Relaxed structures from a DFT study of these cases:
- the sublimation CrO2F2(s) → CrO2F2(g); layered structure, 4 formula units per primitive cell
- the sublimation 2 CrO2F2(s) → Cr2F4O4(g); layered structure, 4 formula units per primitive cell
- gaseous CrO2F2 in the saturated vapor over solid CrO2F2; layered structure, 4 formula units per primitive cell
- gaseous Cr2F4O4 in the saturated vapor over solid CrO2F2; layered structure, 4 formula units per primitive cell
- gaseous Cr2F4O4, the dimer of CrO2F2; 4 formula units per primitive cell

They can include metastable forms, forms that only their symmetry keeps from distorting, and reference structures, such as a clean host or a free molecule. Many lattices were held, and may come from another functional.

The crystal (CrO2F2), relaxed in rev-vdW-DF2 with the lattice free:
{"group": "P2_1/c", "cell": {"a": 6.076, "b": 5.178, "c": 9.36, "beta": 93.23}, "sites": [["Cr", "4e", 0.2604, 0.0319, 0.1289], ["F", "4e", 0.3358, 0.6721, 0.4934], ["F", "4e", 0.4518, 0.0833, 0.2693], ["O", "4e", 0.0477, 0.5872, 0.6908], ["O", "4e", 0.194, 0.2009, 0.5598]]}

A free molecule (1 Cr, 2 F and 2 O atoms), relaxed in rev-vdW-DF2:
5
pbc="F F F"
O 0.781 0.807 -1.121
O -1.147 0.954 0.539
F -0.695 -1.399 -0.683
F 1.066 -0.386 1.273
Cr -0.005 0.023 -0.008

A free molecule (2 Cr, 4 F and 4 O atoms), relaxed in rev-vdW-DF2:
10
pbc="F F F"
O -0.398 -2.928 -2.047
O 0.791 -2.463 0.155
O 0.398 2.928 2.047
O -0.791 2.463 -0.155
F 1.443 -0.977 -1.995
F -1.443 0.977 1.995
F -1.066 -0.705 -0.697
F 1.066 0.705 0.697
Cr 0.198 -1.794 -1.137
Cr -0.198 1.794 1.137

A free molecule (2 Cr, 4 F and 4 O atoms), relaxed in rev-vdW-DF2:
10
pbc="F F F"
O -1.434 -0.14 -2.174
O -1.814 -1.848 -0.316
O 1.434 0.14 2.174
O 1.814 1.848 0.316
F 0.205 -2.14 -1.925
F -0.205 2.14 1.925
F -0.97 0.508 0.269
F 0.97 -0.508 -0.269
Cr -0.73 -0.98 -1.049
Cr 0.73 0.98 1.049
